Relaxed surfaces of Tl2SnCl4F2 (I4/mmm)

Miller indices refer to the conventional cell with roughly a = 7.1 Å, c = 9.6 Å. A slab's termination, or an adsorbate's site, needn't be the most stable one. Unless it was free, the lattice is the bulk crystal's, which may come from another functional.

A (101) slab (12 Cl, 6 F, 3 Sn and 6 Tl atoms), relaxed in r2SCAN+rVV10 with the first 9 atoms held:
27
Lattice="6.9876 0 0 3.4887 6.0543 0 0 0 28.6668" pbc="T T F"
Tl 3.504 2.025 12.907
Cl 6.998 2.058 12.93
Cl 5.277 5.036 12.93
F 8.388 4.848 13.196
Sn 6.998 4.044 14.333
F 5.607 3.24 15.471
Cl 8.719 3.052 15.737
Cl 6.998 6.03 15.737
Tl 0.015 0.009 15.76
Cl 8.584 2.938 7.374
Cl 6.832 5.971 7.374
F 4.785 2.766 7.99
Tl 10.364 5.989 8.028
Sn 3.223 1.862 8.783
F 1.731 1 9.795
Tl 6.69 3.866 10.113
Cl 4.825 0.787 10.332
Cl 3.091 3.788 10.332
Cl 5.682 1.247 18.335
Cl 3.917 4.301 18.335
Tl 7.305 4.222 18.554
F 1.789 1.034 18.872
Sn 0.297 0.171 19.884
Tl 3.632 2.099 20.639
F 9.21 5.323 20.677
Cl 7.164 2.118 21.293
Cl 5.411 5.15 21.293

A (112) slab (16 Cl, 8 F, 4 Sn and 8 Tl atoms), relaxed in r2SCAN+rVV10 with the first 14 atoms held:
36
Lattice="6.9876 0 0 0 9.8891 0 0 0 28.3182" pbc="T T F"
Tl 0.015 2.472 12.412
Cl 3.509 2.513 12.412
Sn 3.509 4.945 12.412
Tl 0.015 7.417 12.412
Cl 3.509 7.377 12.412
F 2.118 4.945 13.805
Cl 5.23 4.945 14.131
Cl 5.287 0 14.188
F 1.411 0 14.513
Sn 0.02 0 15.906
Cl 0.02 2.432 15.906
Tl 3.514 2.472 15.906
Tl 3.514 7.417 15.906
Cl 0.02 7.457 15.906
Cl 5.102 0 7.261
F 1.38 0 8.039
Sn 6.682 0 9.062
Cl 6.672 2.421 9.202
Cl 6.672 7.468 9.202
Tl 3.295 2.02 9.309
Tl 3.295 7.869 9.309
F 5.124 0 10.335
Cl 1.777 4.945 10.689
Cl 1.299 0 11.015
F 4.915 4.945 11.04
F 5.602 0 17.278
Cl 2.231 4.945 17.303
Cl 1.752 0 17.629
F 5.393 4.945 17.984
Tl 0.234 2.924 19.01
Tl 0.234 6.965 19.01
Cl 3.845 2.523 19.116
Cl 3.845 7.366 19.116
Sn 3.835 4.945 19.256
F 2.149 4.945 20.279
Cl 5.415 4.945 21.058

A (213) slab (20 Cl, 10 F, 5 Sn and 10 Tl atoms), relaxed in r2SCAN+rVV10 with the first 17 atoms held:
45
Lattice="6.9876 0 0 -3.4887 15.2395 0 0 0 26.8139" pbc="T T F"
Tl 0.015 4.809 11.707
Cl 3.509 4.849 11.697
Cl -1.701 12.436 11.734
F 1.411 12.51 12.051
F 2.118 7.535 12.495
Cl 5.23 7.61 12.812
Tl -3.473 15.236 12.84
Cl 0.02 15.197 12.849
Sn 0.02 12.83 13.407
Cl 5.287 2.81 14.001
Tl 3.514 10.423 13.974
Cl 0.02 10.462 13.965
F 1.411 2.885 14.319
F -1.37 13.149 14.763
Cl 0.02 5.571 15.117
Tl 3.514 5.61 15.107
Cl 1.741 13.224 15.08
Cl 5.082 1.186 7.261
F 1.36 1.371 8.022
Cl -0.35 3.993 8.6
Tl 3.287 3.657 8.796
Sn -0.327 1.607 9.015
Cl 1.738 6.763 9.495
Cl 3.169 14.525 9.708
Tl -0.219 14.951 9.676
F 4.979 6.888 9.864
F 5.1 1.89 10.253
Cl 3.447 9.606 10.619
Cl 1.283 2.073 10.913
Tl 0.124 9.256 10.975
Sn 3.499 7.239 11.097
Sn 0.03 3.181 15.717
Tl 3.405 1.164 15.839
Cl 2.246 8.346 15.901
Cl 0.082 0.814 16.195
F -1.571 8.53 16.56
F 5.537 3.532 16.95
Tl 0.259 10.709 17.138
Cl 3.86 11.135 17.106
Cl 1.791 3.657 17.319
Sn 3.856 8.813 17.799
Tl 0.242 6.763 18.018
Cl 3.879 6.426 18.214
F 2.17 9.049 18.792
Cl -1.553 9.233 19.553

A (101) slab (16 Cl, 8 F, 4 Sn and 8 Tl atoms), relaxed in r2SCAN+rVV10 with the first 10 atoms held:
36
Lattice="6.9876 0 0 3.4887 6.0543 0 0 0 34.3735" pbc="T T F"
Sn 6.998 4.044 14.333
F 5.607 3.24 15.471
Cl 8.719 3.052 15.737
Cl 6.998 6.03 15.737
Tl 0.015 0.009 15.76
Cl 5.287 1.003 18.637
Tl 7.003 4.047 18.613
Cl 3.509 4.08 18.637
F 1.411 0.815 18.903
Sn 0.02 0.012 20.04
Cl 8.414 2.838 7.496
Cl 6.659 5.874 7.496
F 4.575 2.644 8.173
Tl 10.084 5.828 8.184
Sn 2.999 1.733 8.954
F 1.464 0.846 9.87
Tl 6.457 3.732 10.065
Cl 4.566 0.647 10.513
Cl 2.841 3.633 10.513
Cl 6.99 2.036 12.948
Cl 5.254 5.039 12.948
Tl 3.591 2.075 13.259
F 8.434 4.874 13.283
Tl 3.427 1.98 21.114
F 9.06 5.236 21.091
Cl 7.016 2.02 21.425
Cl 5.253 5.071 21.425
Cl 4.177 0.422 23.86
Cl 2.452 3.408 23.86
Tl 0.561 0.324 24.308
F 5.554 3.21 24.504
Sn 4.019 2.323 25.419
F 2.443 1.412 26.2
Tl 7.41 4.283 26.189
Cl 5.592 1.218 26.878
Cl 3.847 4.237 26.878
